Relaxed structures: Cmc21 ZrGeTe4(010) on P-4m2 AlInP2(100) [zincblende (110)]

1 cell of ZrGeTe4(010) on 2 of AlInP2(100), with [100] along [010]; the film is strained by +2.6% and +0.1% in the plane and −1.0% along its normal. The learned potential PET-MAD placed the film on the substrate, for up to three pairs of terminations. DFT then relaxed up to 6 Å on each side of the interface, with the rest of the substrate held and the rest of the film rigid, and the same atoms of each slab alone.

The interface (10 Al, 6 Ge, 10 In, 20 P, 24 Te and 6 Zr atoms), relaxed in r2SCAN+rVV10:
76
Lattice="3.9996 0 0 0 11.3759 0 0 0 57.6" pbc="T T F"
P 1.995 3.938 6.988
P 1.995 9.625 6.988
In 3.994 5.266 7.57
In 3.994 10.954 7.57
P 0 1.528 9.125
Al 2.001 2.82 9.076
P 0 7.216 9.125
Al 2.001 8.508 9.076
P 2.001 4.105 11.119
P 2.001 9.793 11.119
In 0.002 5.67 11.166
In 0.002 11.358 11.166
P 0 1.55 13.134
Al 2 2.844 13.134
P 0 7.238 13.134
Al 2 8.532 13.134
In 0 0 15.134
P 2 4.138 15.134
In 0 5.688 15.134
P 2 9.826 15.134
P 0 1.55 17.133
Al 2 2.844 17.133
P 0 7.238 17.133
Al 2 8.532 17.133
In 0 0 19.133
P 2 4.138 19.133
In 0 5.688 19.133
P 2 9.826 19.133
Al 2 2.821 21.112
Al 1.998 8.527 21.109
P 0 1.516 21.169
P 3.997 7.219 21.159
P 1.998 4.129 23.102
P 1.998 9.864 23.087
In 3.999 5.67 23.196
In 3.997 0.058 23.286
Al 2.005 8.162 24.669
Al 1.99 2.605 24.915
P 0.007 7.114 25.336
P 3.99 1.439 25.401
Te 1.955 4.505 27.177
Te 1.964 2.171 28.65
Te 3.958 7.284 28.922
Zr 3.96 4.219 29.451
Te 3.959 10.793 30.523
Ge 1.958 7.697 30.673
Ge 3.96 2.015 31.339
Te 1.959 5.094 31.466
Zr 1.959 9.911 32.551
Te 1.96 1.599 33.086
Te 3.958 7.855 33.429
Te 3.96 10.264 34.733
Te 3.956 4.576 35.317
Te 3.957 2.165 36.617
Te 1.959 7.294 36.967
Zr 1.957 4.235 37.495
Te 1.958 10.781 38.569
Ge 3.957 7.685 38.719
Ge 1.96 1.992 39.378
Te 3.957 5.096 39.526
Zr 3.961 9.921 40.6
Te 3.96 1.599 41.131
Te 1.958 7.855 41.474
Te 1.96 10.264 42.777
Te 1.956 4.576 43.361
Te 1.958 2.165 44.662
Te 3.959 7.294 45.012
Zr 3.957 4.235 45.539
Te 3.958 10.816 46.565
Ge 1.956 7.7 46.748
Ge 3.964 2.021 47.407
Te 1.957 5.117 47.56
Zr 1.96 9.92 48.588
Te 1.963 1.626 49.155
Te 3.958 7.872 49.502
Te 3.963 10.33 50.702

The strained slab of Cmc21 ZrGeTe4(010) alone (6 Ge, 24 Te and 6 Zr atoms), relaxed in r2SCAN+rVV10:
36
Lattice="3.9996 0 0 0 11.3759 0 0 0 38.4" pbc="T T F"
Te 1.958 4.605 7.498
Te 1.958 2.164 8.714
Te 3.957 7.274 9.076
Zr 3.958 4.21 9.647
Te 3.956 10.778 10.681
Ge 1.957 7.694 10.828
Ge 3.957 1.995 11.494
Te 1.958 5.107 11.665
Zr 1.955 9.899 12.704
Te 1.957 1.581 13.239
Te 3.954 7.838 13.582
Te 3.956 10.246 14.885
Te 3.953 4.558 15.469
Te 3.954 2.147 16.77
Te 1.955 7.276 17.12
Zr 1.954 4.218 17.647
Te 1.954 10.763 18.722
Ge 3.953 7.667 18.872
Ge 1.956 1.974 19.53
Te 3.953 5.078 19.678
Zr 3.957 9.903 20.753
Te 3.957 1.581 21.284
Te 1.954 7.838 21.626
Te 1.956 10.246 22.93
Te 1.953 4.558 23.514
Te 1.954 2.147 24.815
Te 3.955 7.276 25.164
Zr 3.953 4.218 25.692
Te 3.954 10.798 26.718
Ge 1.952 7.682 26.9
Ge 3.96 2.003 27.56
Te 1.953 5.1 27.713
Zr 1.956 9.902 28.741
Te 1.959 1.608 29.308
Te 3.954 7.854 29.654
Te 3.959 10.312 30.855

The interface (10 Al, 6 Ge, 10 In, 20 P, 24 Te and 6 Zr atoms), relaxed in r2SCAN+rVV10:
76
Lattice="3.9996 0 0 0 11.3759 0 0 0 57.6" pbc="T T F"
P 3.997 1.447 6.894
P 3.997 7.135 6.894
Al 1.998 2.474 7.568
Al 1.998 8.162 7.568
In 0.002 0.021 9.019
In 0.002 5.709 9.019
P 2 4.163 9.186
P 2 9.851 9.186
P 0.001 1.526 11.106
P 0.001 7.214 11.106
Al 2.001 2.829 11.163
Al 2.001 8.517 11.163
In 0 0 13.135
P 2 4.138 13.135
In 0 5.688 13.135
P 2 9.826 13.135
P 0 1.55 15.135
Al 2 2.844 15.135
P 0 7.238 15.135
Al 2 8.532 15.135
In 0 0 17.135
P 2 4.138 17.135
In 0 5.688 17.135
P 2 9.826 17.135
P 0 1.55 19.134
Al 2 2.844 19.134
P 0 7.238 19.134
Al 2 8.532 19.134
P 1.998 4.115 21.144
In 3.998 5.672 21.122
P 2 9.812 21.142
In 0 11.37 21.122
P 0 1.561 23.145
P 3.995 7.218 23.14
Al 2.001 2.877 23.209
Al 1.995 8.514 23.163
In 3.991 11.021 24.731
In 0.004 5.366 24.853
P 2.004 3.951 25.29
P 1.99 9.649 25.258
Te 0.057 7.281 27.329
Te 0.045 4.904 28.72
Te 2.05 10.025 29
Zr 2.05 6.951 29.555
Te 2.048 2.154 30.609
Ge 0.05 10.44 30.752
Ge 2.049 4.749 31.429
Te 0.05 7.843 31.567
Zr 0.048 1.271 32.637
Te 0.05 4.331 33.172
Te 2.047 10.588 33.515
Te 2.049 1.62 34.818
Te 2.045 7.308 35.403
Te 2.046 4.897 36.703
Te 0.048 10.026 37.053
Zr 0.046 6.968 37.581
Te 0.047 2.138 38.655
Ge 2.046 10.417 38.805
Ge 0.049 4.724 39.464
Te 2.046 7.828 39.611
Zr 2.05 1.277 40.686
Te 2.049 4.331 41.217
Te 0.047 10.588 41.56
Te 0.049 1.62 42.863
Te 0.045 7.308 43.447
Te 0.047 4.897 44.748
Te 2.048 10.026 45.098
Zr 2.046 6.968 45.625
Te 2.047 2.172 46.651
Ge 0.044 10.432 46.834
Ge 2.053 4.753 47.493
Te 0.046 7.85 47.646
Zr 0.049 1.277 48.674
Te 0.052 4.358 49.241
Te 2.047 10.604 49.588
Te 2.052 1.687 50.788
